Relaxed structures from a DFT study of these cases:
- Br in place of one Al atom in the top plane of the Al-terminated γ-TiAl(110) surface; indices of the four-atom cell
- Br in place of one Al atom 2.7 Å below the Al-terminated γ-TiAl(110) surface; indices of the four-atom cell
- Br in place of one Al atom 5.5 Å below the Al-terminated γ-TiAl(110) surface; indices of the four-atom cell

They can include metastable forms, forms that only their symmetry keeps from distorting, and reference structures, such as a clean host or a free molecule. Many lattices were held, and may come from another functional. Learned potentials proposed many of the starting structures, and made any amorphous part.

A slab (29 Al, 1 Br and 24 Ti atoms), relaxed in rev-vdW-DF2 with the first 18 atoms held:
54
Lattice="8.5959 0 0 -2.7507 7.9604 0 0 0 24.7" pbc="T T F"
Al 4.298 0 5.5
Al -0.459 1.327 5.5
Al 3.381 2.654 5.5
Al -1.375 3.98 5.5
Al 2.464 5.307 5.5
Al -2.292 6.634 5.5
Ti 1.92 0.663 6.904
Ti 5.759 1.99 6.904
Ti 1.003 3.317 6.904
Ti 4.842 4.644 6.904
Ti 0.086 5.97 6.904
Ti 3.925 7.297 6.904
Al 4.298 0 8.307
Al -0.459 1.327 8.307
Al 3.381 2.654 8.307
Al -1.375 3.98 8.307
Al 2.464 5.307 8.307
Al -2.292 6.634 8.307
Ti 1.92 0.663 9.73
Ti 5.759 1.99 9.73
Ti 1 3.314 9.733
Ti 4.848 4.643 9.732
Ti 0.081 5.971 9.732
Ti 3.929 7.3 9.733
Al -0.458 1.327 11.117
Al 3.38 2.655 11.123
Al -1.376 3.98 11.118
Al 2.464 5.307 11.106
Al -2.291 6.633 11.117
Al 1.549 7.959 11.123
Ti 1.909 0.658 12.499
Ti 5.77 1.996 12.499
Ti 0.98 3.309 12.515
Ti 4.861 4.649 12.511
Ti 0.068 5.966 12.511
Ti 3.948 7.305 12.515
Al 2.464 5.307 13.782
Al -0.459 1.327 13.941
Al 3.377 2.657 13.914
Al 1.552 7.959 13.914
Al -1.377 3.994 13.951
Al 6.305 6.621 13.951
Ti 1.903 0.658 15.334
Ti 5.777 1.996 15.334
Ti 1.001 3.329 15.373
Ti 4.801 4.647 15.362
Ti 0.128 5.968 15.363
Ti 3.925 7.284 15.374
Al 4.266 0.099 16.604
Al 3.414 2.554 16.603
Al -0.459 1.326 16.665
Al 7.2 3.997 16.659
Al -2.271 6.617 16.659
Br 2.466 5.299 16.969

A slab (29 Al, 1 Br and 24 Ti atoms), relaxed in rev-vdW-DF2 with the first 18 atoms held:
54
Lattice="8.5959 0 0 -2.7507 7.9604 0 0 0 24.7" pbc="T T F"
Al 4.298 0 5.5
Al -0.459 1.327 5.5
Al 3.381 2.654 5.5
Al -1.375 3.98 5.5
Al 2.464 5.307 5.5
Al -2.292 6.634 5.5
Ti 1.92 0.663 6.904
Ti 5.759 1.99 6.904
Ti 1.003 3.317 6.904
Ti 4.842 4.644 6.904
Ti 0.086 5.97 6.904
Ti 3.925 7.297 6.904
Al 4.298 0 8.307
Al -0.459 1.327 8.307
Al 3.381 2.654 8.307
Al -1.375 3.98 8.307
Al 2.464 5.307 8.307
Al -2.292 6.634 8.307
Ti 1.905 0.652 9.737
Ti 5.777 1.992 9.729
Ti 0.985 3.316 9.734
Ti 4.855 4.653 9.729
Ti 0.094 5.971 9.728
Ti 3.921 7.296 9.741
Al 3.376 2.652 11
Al -0.445 1.324 11.114
Al 7.218 3.984 11.114
Al -2.287 6.639 11.109
Al 4.296 0.006 11.151
Al 2.464 5.302 11.153
Ti 1.88 0.637 12.519
Ti 5.842 1.978 12.487
Ti 0.94 3.317 12.514
Ti 4.889 4.693 12.488
Ti 0.027 5.952 12.515
Ti 3.972 7.316 12.52
Br 3.731 2.762 13.91
Al 7.204 3.982 13.948
Al 2.41 5.382 13.94
Al 6.297 6.632 13.95
Al 1.561 7.862 13.937
Al -0.441 1.332 13.953
Ti 1.844 0.614 15.434
Ti 5.847 1.977 15.405
Ti 0.892 3.314 15.434
Ti 4.879 4.706 15.415
Ti 0.037 5.96 15.39
Ti 3.948 7.309 15.375
Al 4.285 0.021 16.653
Al 8.127 1.313 16.733
Al 7.189 3.989 16.718
Al 2.455 5.29 16.655
Al 6.291 6.632 16.72
Al 3.349 2.648 16.75

A slab (29 Al, 1 Br and 24 Ti atoms), relaxed in rev-vdW-DF2 with the first 18 atoms held:
54
Lattice="8.5959 0 0 -2.7507 7.9604 0 0 0 24.7" pbc="T T F"
Al 4.298 0 5.5
Al -0.459 1.327 5.5
Al 3.381 2.654 5.5
Al -1.375 3.98 5.5
Al 2.464 5.307 5.5
Al -2.292 6.634 5.5
Ti 1.92 0.663 6.904
Ti 5.759 1.99 6.904
Ti 1.003 3.317 6.904
Ti 4.842 4.644 6.904
Ti 0.086 5.97 6.904
Ti 3.925 7.297 6.904
Al 4.298 0 8.307
Al -0.459 1.327 8.307
Al 3.381 2.654 8.307
Al -1.375 3.98 8.307
Al 2.464 5.307 8.307
Al -2.292 6.634 8.307
Ti 1.89 0.634 9.723
Ti 5.817 1.983 9.732
Ti 0.954 3.324 9.726
Ti 4.875 4.68 9.731
Ti 0.039 5.953 9.734
Ti 3.971 7.317 9.735
Al -0.435 1.338 11.135
Al 7.219 3.979 11.139
Al 2.428 5.405 11.128
Al -2.288 6.639 11.137
Al 1.58 7.86 11.127
Br 3.625 2.733 11.208
Ti 1.908 0.651 12.538
Ti 0.974 3.325 12.541
Ti 0.047 5.958 12.527
Ti 3.976 7.32 12.522
Ti 5.829 1.986 12.561
Ti 4.888 4.686 12.564
Al 4.308 0.01 13.933
Al 2.478 5.306 13.933
Al -0.436 1.329 13.959
Al -1.364 3.986 13.963
Al -2.275 6.64 13.963
Al 3.39 2.656 14.121
Ti 1.916 0.654 15.377
Ti 5.79 1.998 15.383
Ti 1 3.315 15.38
Ti 4.87 4.65 15.386
Ti 0.115 5.977 15.378
Ti 3.93 7.293 15.365
Al 4.314 0.01 16.679
Al -0.452 1.317 16.702
Al -1.352 3.99 16.703
Al 2.483 5.3 16.68
Al -2.278 6.635 16.698
Al 3.392 2.652 16.755
